Relaxed surfaces of Ag2CdSiTeS3 (Cm)

Miller indices refer to the conventional cell with roughly a = 8.3 Å, b = 8.0 Å, c = 7.2 Å, beta = 124.3°. A slab's termination, or an adsorbate's site, needn't be the most stable one. Unless it was free, the lattice is the bulk crystal's, which may come from another functional.

A (001) slab (6 Ag, 3 Cd, 9 S, 3 Si and 3 Te atoms), relaxed in r2SCAN+rVV10 with the first 13 atoms held:
24
Lattice="5.6843 0 0 -0.2232 5.6799 0 0 0 32.0496" pbc="T T F"
Te -0.045 5.509 11.563
Ag 1.457 1.839 13.083
Ag 3.68 4.152 13.083
S 2.901 0.299 14.514
S 5.276 2.769 14.514
Si 4.185 1.442 15.796
Cd 1.175 4.336 15.842
S 5.438 0.237 17.014
Te 2.815 2.759 17.446
Ag 0.856 1.403 18.966
Ag 4.093 4.77 18.966
S 2.452 0.02 20.397
S 5.538 3.229 20.397
Ag 1.358 1.374 8.259
S -0.073 3.211 8.579
S 2.637 5.275 8.568
Cd 4.231 1.41 9.916
Si 1.323 4.202 9.89
S 2.553 2.962 11.136
Si 1.171 4.346 21.669
Cd 4.085 1.527 21.765
S 2.653 3.419 22.879
Te 5.268 5.349 23.422
Ag 1.314 1.702 23.68

A (110) slab (12 Ag, 6 Cd, 18 S, 6 Si and 6 Te atoms), relaxed in r2SCAN+rVV10 with the first 22 atoms held:
48
Lattice="7.0959 0 0 -2.514 10.4044 0 0 0 29.837" pbc="T T F"
S 4.61 4.47 11.419
S -0.195 9.672 11.419
Cd 5.742 2.329 12.346
Cd 0.937 7.531 12.346
Te 1.248 2.975 13.095
Te 3.539 8.177 13.095
Ag 2.245 0.396 13.68
Ag 4.536 5.598 13.68
S 4.61 1.098 14.327
S -0.195 6.3 14.327
Si 0.943 4.607 14.987
Si 3.234 9.809 14.987
S 2.924 5.103 15.563
S -1.881 10.305 15.563
Ag 4.536 3.168 15.775
Ag -0.269 8.37 15.775
S -0.195 3.705 16.565
S 2.096 8.907 16.565
Cd 0.937 1.564 17.491
Cd 3.228 6.766 17.491
Te 3.539 2.21 18.24
Te -1.266 7.412 18.24
Te 5.888 4.317 7.671
Cd -0.259 7.007 7.691
Te 1.328 9.234 7.652
S 2.407 1.897 8.92
Ag -0.034 2.164 8.968
Ag 2.329 7.13 9.122
S 4.786 7.277 9.342
Si 3.362 0.237 9.779
Si 5.72 5.442 9.911
S 5.395 0.807 10.297
S 0.692 5.79 10.499
Ag 2.241 3.726 10.566
Ag 4.455 9.365 10.763
Ag -0.504 4.823 18.87
Ag 2.113 10.021 18.897
S 2.014 5.529 19.37
S -0.041 0.317 19.516
Si 3.249 3.946 20.13
Si -1.569 8.888 20.266
Ag -0.276 2.537 20.655
Ag 2.667 7.434 20.73
S 0.555 9.086 20.808
S 5.161 4.343 20.895
Cd 2.873 1.032 21.108
S 2.039 3.178 21.737
S 4.538 8.302 21.954

A (11-1) slab (12 Ag, 6 Cd, 18 S, 6 Si and 6 Te atoms), relaxed in r2SCAN+rVV10 with the first 22 atoms held:
48
Lattice="7.0817 0 0 -2.8489 10.5513 0 0 0 29.6526" pbc="T T F"
S 3.201 1.734 11.392
S -1.765 7.01 11.392
Cd 2.185 3.914 12.284
Cd 4.301 9.189 12.284
S -0.156 3.147 13.095
S 1.961 8.423 13.095
Ag 3.93 0.233 13.289
Ag -1.035 5.509 13.289
Te 3.476 5.162 14.411
Te -1.489 10.438 14.411
Si -0.046 1.927 14.855
Si 2.07 7.203 14.855
S 5.02 1.353 15.306
S 0.054 6.628 15.306
Ag 3.448 3.063 16.303
Ag -1.517 8.339 16.303
S 0.933 2.884 16.476
S 3.05 8.16 16.476
Cd -0.082 5.063 17.368
Cd 2.034 10.339 17.368
S 4.659 4.297 18.179
S -0.306 9.573 18.179
S 1.838 2.425 8.186
S 3.901 7.476 8.179
Cd -0.633 7.008 8.601
Te 0.386 9.67 8.576
Te 5.113 4.204 8.726
Ag 0.648 4.427 9.104
Ag 2.996 9.515 9.224
Si 1.971 1.093 9.733
Si 3.991 6.195 9.844
S 0.061 0.523 10.543
S 2.041 5.813 10.597
Ag 5.611 2.598 10.878
Ag 0.753 8.169 10.869
Ag 1.828 1.468 18.353
Ag 3.657 6.603 18.36
Te 6.268 1.018 19.399
Te 1.037 6.369 19.576
Si 4.719 2.945 19.909
Si -0.343 8.571 20.055
S 4.626 8.056 20.31
S 2.854 2.25 20.503
Ag 1.002 3.793 20.684
Cd 5.426 5.918 21.037
Ag 2.582 9.542 20.96
S 5.718 3.654 21.692
S 0.359 9.232 21.849

A (11-1) slab (16 Ag, 8 Cd, 24 S, 8 Si and 8 Te atoms), relaxed in r2SCAN+rVV10 with the first 22 atoms held:
64
Lattice="7.0817 0 0 -2.8489 10.5513 0 0 0 34.7368" pbc="T T F"
Te 3.476 5.162 14.411
Te -1.489 10.438 14.411
Si -0.046 1.927 14.855
Si 2.07 7.203 14.855
S 5.02 1.353 15.306
S 0.054 6.628 15.306
Ag 3.448 3.063 16.303
Ag -1.517 8.339 16.303
S 0.933 2.884 16.476
S 3.05 8.16 16.476
Cd -0.082 5.063 17.368
Cd 2.034 10.339 17.368
S 4.659 4.297 18.179
S -0.306 9.573 18.179
Ag 1.663 1.383 18.373
Ag 3.78 6.659 18.373
Te 6.174 1.037 19.495
Te 1.209 6.312 19.495
Si 4.768 3.077 19.939
Si -0.197 8.353 19.939
S 2.752 2.503 20.39
S 4.869 7.778 20.39
S 1.986 2.333 8.154
S 3.958 7.399 8.165
Te 5.257 4.165 8.614
Cd -0.55 6.957 8.596
Te 0.562 9.575 8.592
Ag 0.782 4.322 9.122
Ag 3.192 9.475 9.26
Si 2.157 1.017 9.708
Si 4.068 6.084 9.805
S 0.276 0.454 10.591
Ag 5.878 2.555 10.721
S 2.18 5.645 10.664
Ag 1.024 8.014 10.833
S 3.467 1.713 11.298
S -1.645 6.924 11.291
Cd 4.396 9.047 12.308
Cd 2.257 3.656 12.39
S -0.153 3.158 13.096
S 2.001 8.501 13.136
Ag 3.863 0.28 13.286
Ag -1.073 5.503 13.291
Ag 1.25 4.273 21.433
Ag 3.311 9.514 21.391
S 5.781 4.03 21.554
S 0.788 9.263 21.593
Cd 2.627 0.914 22.412
Cd 4.748 6.181 22.409
S 0.269 0.275 23.236
S 2.438 5.407 23.415
Ag 1.452 7.721 23.454
Ag -0.454 2.746 23.555
Te 4.001 2.123 24.485
Te -1.197 7.528 24.585
Si 2.491 4.038 25.114
Si -2.563 9.742 25.079
S 2.438 9.146 25.39
S 0.613 3.387 25.721
Ag -1.22 4.973 25.762
Ag 3.259 0.03 26.024
Cd 3.328 7.028 26.133
S 3.529 4.761 26.862
S -1.84 10.362 26.88

A (111) slab (8 Ag, 4 Cd, 12 S, 4 Si and 4 Te atoms), relaxed in r2SCAN+rVV10 with the first 14 atoms held:
32
Lattice="5.6843 0 0 2.6013 10.2796 0 0 0 26.4583" pbc="T T F"
Si 4.136 2.778 10.76
S 3.045 0.956 11.051
Ag 7.242 9.282 11.433
Te 5.283 7.3 11.903
Cd 6.923 5.088 12.317
S 5.42 2.981 12.465
Ag 1.18 0.899 12.757
S 2.66 9.121 13.701
Si 3.913 7.436 14.011
S 2.821 5.613 14.302
Ag 4.418 3.66 14.684
Te 2.459 1.678 15.154
Cd 6.7 9.746 15.568
S 5.197 7.639 15.716
S 5.609 9.926 7.283
S 5.953 6.443 7.453
Si 6.544 8.313 8.064
Te 5.248 2.473 8.518
Ag 1.183 4.62 8.856
Cd 1.399 0.48 9.081
S 2.566 8.449 9.265
Ag 4.338 6.483 9.379
S 2.996 4.566 10.502
Ag 7.162 5.855 16.5
S 5.566 3.641 16.898
Si 1.025 1.849 17.241
Ag 3.613 7.583 17.527
S 2.678 10.201 17.506
Cd 3.479 4.241 18.282
Ag 3.849 0.754 18.588
S 2.045 2.174 19.082
Te 2.025 6.346 19.187

A (021) slab (8 Ag, 4 Cd, 12 S, 4 Si and 4 Te atoms), relaxed in r2SCAN+rVV10 with the first 11 atoms held:
32
Lattice="7.0817 0 0 -0.1507 8.1937 0 0 0 27.2758" pbc="T T F"
Ag 6.047 8.083 12.434
Si 2.221 2.189 12.611
Cd 2.185 6.208 12.636
Ag 5.715 3.978 13.042
S 0.205 2.019 13.321
S 3.201 3.946 13.288
Te 3.627 0.314 13.529
S 6.926 6.11 13.747
Ag 3.93 3.946 15.708
Cd 0.068 2.071 15.909
Si -0.046 6.246 15.884
S 4.206 6.415 7.076
Si 4.388 6.431 9.029
Ag 1.288 4.236 9.721
Cd 4.583 2.119 9.921
Ag 0.827 8.041 9.881
S 5.512 8.103 9.931
S 2.495 6.308 10.111
Te 5.754 4.532 10.188
S 2.119 2.045 10.473
Ag 3.445 8.087 16.292
S 5.008 6.089 16.545
S 0.938 7.997 16.601
Te 1.354 4.397 16.868
S 4.791 1.973 17.075
Ag 0.958 0.337 19.042
Cd 5.287 5.91 19.044
Si 4.592 2.022 19.225
Ag 0.78 3.352 19.354
S 2.642 1.884 20.001
S 5.55 3.698 20.171
Te 5.738 0.056 20.444

A (010) slab (6 Ag, 3 Cd, 9 S, 3 Si and 3 Te atoms), relaxed in r2SCAN+rVV10 with the first 8 atoms held:
24
Lattice="7.0959 0 0 -2.514 6.7946 0 0 0 25.7064" pbc="T T F"
S 2.319 0.866 11.14
Ag 4.536 6.712 11.249
Si 3.457 0.26 12.853
S 5.438 1.02 12.853
Cd 5.742 3.566 12.853
Te 1.248 4.555 12.853
Ag 4.536 6.712 14.457
S 2.319 0.866 14.567
S 4.918 4.295 7.056
Ag 2.697 3.996 7.71
Te 6.25 1.075 8.636
Si 5.759 3.577 8.798
S 0.69 4.388 8.885
Cd 1.395 6.758 9.409
Ag 2.332 3.353 10.563
S 4.723 4.212 10.607
Ag 2.332 3.353 15.143
S 4.723 4.212 15.099
Cd 1.395 6.758 16.297
S 0.69 4.388 16.821
Si 5.759 3.577 16.908
Te 6.25 1.075 17.07
Ag 2.697 3.996 17.996
S 4.918 4.295 18.65

A (31-2) slab (10 Ag, 5 Cd, 15 S, 5 Si and 5 Te atoms), relaxed in r2SCAN+rVV10 with the first 15 atoms held:
40
Lattice="7.0817 0 0 -0.5818 10.688 0 0 0 27.2876" pbc="T T F"
Te 3.045 8.577 11.826
Cd 4.452 2.443 11.871
S 2.112 1.383 12.219
Ag 3.017 5.83 12.492
S 0.502 5.591 12.559
Si 1.639 10.161 13.187
S -0.377 9.441 13.311
Ag 1.232 3.368 13.513
Te 5.743 2.53 14.336
Cd 6.568 7.083 14.38
S 4.228 6.023 14.729
Ag 5.134 10.471 15.001
S 2.619 10.231 15.068
Si 4.337 4.113 15.697
S 2.321 3.393 15.82
S 4.495 2.529 7.082
S 2.374 0.033 8.25
Si 4.105 1.184 8.515
Te 0.663 4.211 8.829
Ag 3.322 3.781 8.914
S 6.339 7.414 9.584
Cd 1.313 8.774 9.744
Ag 1.08 1.712 9.818
S 5.516 0.898 10.05
Si 6.642 5.538 10.62
S 4.606 4.801 10.854
Ag 5.6 9.326 11.017
Ag 3.309 7.984 16.01
Te 0.622 7.326 16.913
Ag 0.584 4.595 17
Cd 2.413 1.076 17.14
S 7.014 0.11 17.238
S 5.288 3.992 17.611
Cd 4.843 6.285 18.096
S 4.173 8.551 18.377
Si 6.3 8.987 18.378
Ag 5.207 1.123 18.466
Te 3.067 2.001 19.687
Ag 1.486 10.348 20.114
S -0.116 8.626 20.279

A (51-2) slab (14 Ag, 7 Cd, 21 S, 7 Si and 7 Te atoms), relaxed in r2SCAN+rVV10 with the first 20 atoms held:
56
Lattice="7.0817 0 0 3.1292 16.8248 0 0 0 25.9366" pbc="T T F"
S 4.81 6.22 11.082
Cd 7.15 5.162 11.435
Ag 6.629 11.75 11.711
Te 4.058 12.913 11.87
S 7.287 2.631 11.983
Si 2.221 1.98 12.313
S 5.899 9.396 12.271
Ag 8.414 9.164 12.36
S 5.241 16.694 12.676
Cd 7.581 15.636 13.029
Ag 3.93 5.399 13.305
Te 1.36 6.562 13.464
S 7.718 13.105 13.577
S 3.201 3.046 13.865
Si 2.652 12.454 13.907
Ag 5.715 2.813 13.954
S 2.543 10.344 14.27
Cd 4.883 9.285 14.623
Ag 4.361 15.873 14.899
Te 5.743 0.212 15.059
S 5.048 4.279 7.278
S 7.125 1.608 7.814
Ag 5.398 6.54 8.009
Si 6.784 3.65 8.08
S 5.802 15.378 8.368
Te 6.058 9.031 8.594
Cd 2.251 0.997 8.835
S 1.164 4.789 8.999
Ag 8.075 7.286 9.207
S 7.369 12.527 9.384
Si 7.103 14.583 9.856
Ag 6.028 1.251 10.174
S 2.802 8.864 10.291
Te 3.658 2.689 10.37
Cd 2.292 11.341 10.427
Ag 4.578 15.348 10.615
Si 4.905 8.32 10.705
S 8.757 15.608 10.683
S 5.01 6.776 15.168
Si 7.047 6.175 15.538
Ag 6.594 12.124 15.476
S 3.751 13.411 15.462
S 6.869 4.055 15.862
Ag 7.935 9.536 15.964
Cd 2.218 3.24 16.3
S 2.338 0.641 16.573
Cd 8.795 13.977 16.602
Ag 3.388 6.003 16.876
S 8.138 7.209 16.987
Te 5.619 10.359 17.119
Si 4.292 0.027 17.217
Ag 5.07 3.683 17.524
Ag 0.402 0.854 17.947
S 7.073 14.874 17.917
S 5.242 1.259 18.627
Te 2.789 4.257 18.818

A (111) slab (12 Ag, 6 Cd, 18 S, 6 Si and 6 Te atoms), relaxed in r2SCAN+rVV10 with the first 16 atoms held:
48
Lattice="5.6843 0 0 2.6013 10.2796 0 0 0 32.9597" pbc="T T F"
S 2.66 9.121 13.701
Si 3.913 7.436 14.011
S 2.821 5.613 14.302
Ag 4.418 3.66 14.684
Te 2.459 1.678 15.154
Cd 6.7 9.746 15.568
S 5.197 7.639 15.716
Ag 6.641 5.557 16.008
S 5.52 3.499 16.952
Si 1.088 1.814 17.261
S 8.283 10.271 17.553
Ag 4.194 8.318 17.935
Te 2.236 6.336 18.405
Cd 3.875 4.124 18.818
S 2.372 2.017 18.967
Ag 6.418 10.215 19.258
S 5.93 6.318 7.4
S 5.526 9.801 7.434
Si 6.428 8.152 8.196
Te 5.225 2.349 8.495
Ag 1.17 4.484 8.806
Cd 1.317 0.342 9.203
S 2.474 8.285 9.38
Ag 4.555 6.528 9.482
S 3.038 4.606 10.386
Si 4.123 2.786 10.708
S 2.962 1.038 11.152
Ag 7.328 9.519 11.41
Te 5.382 7.414 11.956
Cd 1.328 5.147 12.233
S 5.432 3.085 12.396
Ag 1.059 0.979 12.843
S 5.323 8.155 20.192
Si 6.563 6.445 20.509
S 5.384 4.689 20.861
Ag 1.3 2.724 21.142
Te 5.066 0.739 21.666
Cd 3.625 8.783 22.025
S 2.243 6.617 22.161
Ag 4.11 4.854 23.114
S 2.487 2.666 23.38
Si 3.623 0.873 23.741
Ag 6.357 6.568 23.989
S 5.29 9.218 23.978
Cd 6.115 3.234 24.813
Ag 3.37 10.043 25.062
S 4.651 1.184 25.582
Te 4.788 5.411 25.733
